Relaxed structures: P63/mmc C(0001) on P4/mmm PdHg(110)

6 cells of C(0001) on 2 of PdHg(110), with [1-100] along [1-10]; the film is strained by +2.9% and +0.7% in the plane and +0.4% along its normal. The learned potential PET-MAD placed the film on the substrate, for up to three pairs of terminations. DFT then relaxed up to 6 Å on each side of the interface, with the rest of the substrate held and the rest of the film rigid, and the same atoms of each slab alone.

The interface (48 C, 12 Hg and 12 Pd atoms), relaxed in r2SCAN+rVV10:
72
Lattice="0 4.2849 0 -7.5815 0 0 0 0 38.4" pbc="T T F"
Hg -5.692 4.283 6.847
Hg -1.901 4.283 6.847
Pd -3.798 2.143 7.201
Pd -0.008 2.143 7.201
Pd -3.795 0 9.176
Pd -0.004 0 9.176
Hg -5.69 2.142 9.195
Hg -1.9 2.142 9.195
Pd -3.794 2.141 11.314
Pd -0.003 2.141 11.314
Hg -5.689 4.284 11.31
Hg -1.898 4.284 11.31
Hg -5.689 2.144 13.449
Hg -1.898 2.144 13.449
Pd -3.793 0.002 13.46
Pd -0.002 0.002 13.459
Hg -5.689 0.005 15.549
Hg -1.897 0.005 15.549
Pd -3.793 2.148 15.572
Pd -0.002 2.149 15.574
Pd -3.793 0.009 17.521
Pd -0.002 0.01 17.522
Hg -5.687 2.151 17.854
Hg -1.898 2.151 17.854
C -6.315 0.305 21.13
C -3.788 0.307 21.126
C -1.26 0.308 21.131
C -7.577 1.022 21.132
C -5.052 1.02 21.131
C -2.524 1.02 21.131
C -5.05 2.45 21.127
C -7.579 2.452 21.13
C -2.524 2.451 21.127
C -6.315 3.161 21.13
C -3.787 3.163 21.126
C -1.26 3.165 21.131
C -6.308 0.421 24.531
C -3.783 0.42 24.527
C -1.254 0.421 24.531
C -6.308 1.851 24.53
C -3.777 1.851 24.525
C -1.252 1.851 24.532
C -7.571 2.564 24.529
C -5.042 2.561 24.527
C -2.515 2.565 24.528
C -7.571 3.994 24.531
C -5.046 3.991 24.528
C -2.518 3.995 24.528
C -6.297 0.328 27.877
C -3.77 0.328 27.877
C -1.243 0.328 27.877
C -7.561 1.039 27.876
C -5.034 1.039 27.876
C -2.506 1.039 27.876
C -7.561 2.47 27.877
C -5.034 2.47 27.877
C -2.506 2.47 27.877
C -6.297 3.181 27.876
C -3.77 3.181 27.876
C -1.243 3.181 27.876
C -6.311 0.366 31.408
C -3.784 0.366 31.408
C -1.257 0.366 31.408
C -6.311 1.797 31.408
C -3.784 1.797 31.408
C -1.257 1.797 31.408
C -7.575 2.509 31.408
C -5.048 2.509 31.408
C -2.521 2.509 31.408
C -7.575 3.94 31.408
C -5.048 3.94 31.408
C -2.521 3.94 31.408

The slab of P4/mmm PdHg(110) alone (12 Hg and 12 Pd atoms), relaxed in r2SCAN+rVV10:
24
Lattice="0 4.2849 0 -7.5815 0 0 0 0 25.6" pbc="T T F"
Hg -5.692 4.283 7.259
Hg -1.901 4.283 7.259
Pd -3.798 2.143 7.613
Pd -0.008 2.143 7.613
Pd -3.795 0 9.589
Pd -0.004 0 9.589
Hg -5.69 2.142 9.607
Hg -1.9 2.142 9.607
Pd -3.794 2.141 11.727
Pd -0.003 2.141 11.727
Hg -5.689 4.284 11.722
Hg -1.898 4.284 11.722
Hg -5.687 2.142 13.868
Hg -1.896 2.142 13.868
Pd -3.792 4.284 13.868
Pd -0.001 4.284 13.868
Pd -3.791 2.142 15.991
Pd 0 2.142 15.991
Hg -5.686 4.284 15.969
Hg -1.895 4.284 15.969
Pd -7.581 0 17.935
Pd -3.79 0 17.935
Hg -5.685 2.142 18.317
Hg -1.894 2.142 18.317

The strained slab of P63/mmc C(0001) alone (48 C atoms), relaxed in r2SCAN+rVV10:
48
Lattice="0 4.2849 0 -7.5815 0 0 0 0 24" pbc="T T F"
C -6.326 0.323 6.831
C -3.798 0.324 6.829
C -1.271 0.323 6.83
C -5.062 1.036 6.83
C -2.535 1.036 6.829
C -0.008 1.036 6.831
C -5.062 2.466 6.83
C -2.534 2.466 6.829
C -0.007 2.465 6.831
C -6.326 3.179 6.83
C -3.798 3.179 6.829
C -1.27 3.179 6.829
C -6.301 0.392 10.284
C -3.776 0.392 10.286
C -1.248 0.391 10.286
C -6.301 1.821 10.285
C -3.776 1.822 10.286
C -1.248 1.821 10.287
C -7.565 2.534 10.285
C -5.039 2.536 10.284
C -2.512 2.535 10.287
C -7.565 3.964 10.285
C -5.039 3.964 10.284
C -2.512 3.965 10.286
C -6.282 0.345 13.75
C -3.755 0.345 13.75
C -1.228 0.345 13.75
C -7.546 1.057 13.749
C -5.019 1.057 13.749
C -2.491 1.057 13.749
C -7.546 2.488 13.75
C -5.019 2.488 13.75
C -2.491 2.488 13.75
C -6.282 3.199 13.749
C -3.755 3.199 13.749
C -1.228 3.199 13.749
C -6.296 0.384 17.281
C -3.769 0.384 17.281
C -1.242 0.384 17.281
C -6.296 1.815 17.281
C -3.769 1.815 17.281
C -1.242 1.815 17.281
C -7.56 2.527 17.281
C -5.033 2.527 17.281
C -2.506 2.527 17.281
C -7.56 3.958 17.281
C -5.033 3.958 17.281
C -2.506 3.958 17.281
